Relaxed structures: P63/mmc Cr2AlC(0001) on Fm-3m Pd(111)

1 cell of Cr2AlC(0001) on 1 of Pd(111), with [2-1-10] along [10-1]; the film is strained by −2.4% and −2.4% in the plane and +1.1% along its normal. The learned potential PET-MAD placed the film on the substrate, for up to three pairs of terminations. DFT then relaxed up to 6 Å on each side of the interface, with the rest of the substrate held and the rest of the film rigid, and the same atoms of each slab alone.

The interface (2 Al, 2 C, 4 Cr and 6 Pd atoms), relaxed in r2SCAN+rVV10:
14
Lattice="2.7557 0 0 -1.3779 2.3866 0 0 0 38.4" pbc="T T F"
Pd 1.381 0.795 7.262
Pd 0.001 1.588 9.517
Pd 0 0 11.745
Pd 1.371 0.804 13.985
Pd -0.004 1.603 16.241
Pd 0.015 0.004 18.548
Al 0.018 1.595 20.519
Cr 0.013 0.007 22.604
C 1.391 0.803 23.695
Cr 0.013 1.598 24.79
Al 0.012 0.007 26.886
Cr 0.016 1.6 28.988
C 1.392 0.804 30.113
Cr 0.015 0.009 31.171

The strained slab of P63/mmc Cr2AlC(0001) alone (2 Al, 2 C and 4 Cr atoms), relaxed in r2SCAN+rVV10:
8
Lattice="2.7557 0 0 -1.3779 2.3866 0 0 0 24" pbc="T T F"
Al 0.019 1.599 6.709
Cr 0.02 0.007 8.807
C 1.397 0.803 9.906
Cr 0.018 1.599 11
Al 0.017 0.008 13.096
Cr 0.021 1.6 15.198
C 1.397 0.805 16.324
Cr 0.02 0.009 17.381

The interface (2 Al, 2 C, 4 Cr and 6 Pd atoms), relaxed in r2SCAN+rVV10:
14
Lattice="2.7557 0 0 -1.3779 2.3866 0 0 0 38.4" pbc="T T F"
Pd 1.381 0.795 7.147
Pd 0.001 1.588 9.402
Pd 0 0 11.63
Pd 1.37 0.8 13.873
Pd -0.001 1.589 16.127
Pd -1.367 2.374 18.4
Cr 1.38 0.787 20.498
C 1.38 2.378 21.575
Cr 0.002 1.582 22.683
Al 1.379 0.786 24.787
Cr 0 1.582 26.881
C 1.378 2.378 27.985
Cr 1.378 0.786 29.067
Al -0.005 1.584 31.25

The strained slab of P63/mmc Cr2AlC(0001) alone (2 Al, 2 C and 4 Cr atoms), relaxed in r2SCAN+rVV10:
8
Lattice="2.7557 0 0 -1.3779 2.3866 0 0 0 24" pbc="T T F"
Cr 1.378 0.778 6.657
C 1.378 2.368 7.693
Cr 0 1.573 8.811
Al 1.38 0.775 10.914
Cr 0.001 1.572 13.01
C 1.378 2.368 14.114
Cr 1.378 0.776 15.197
Al -0.005 1.573 17.379
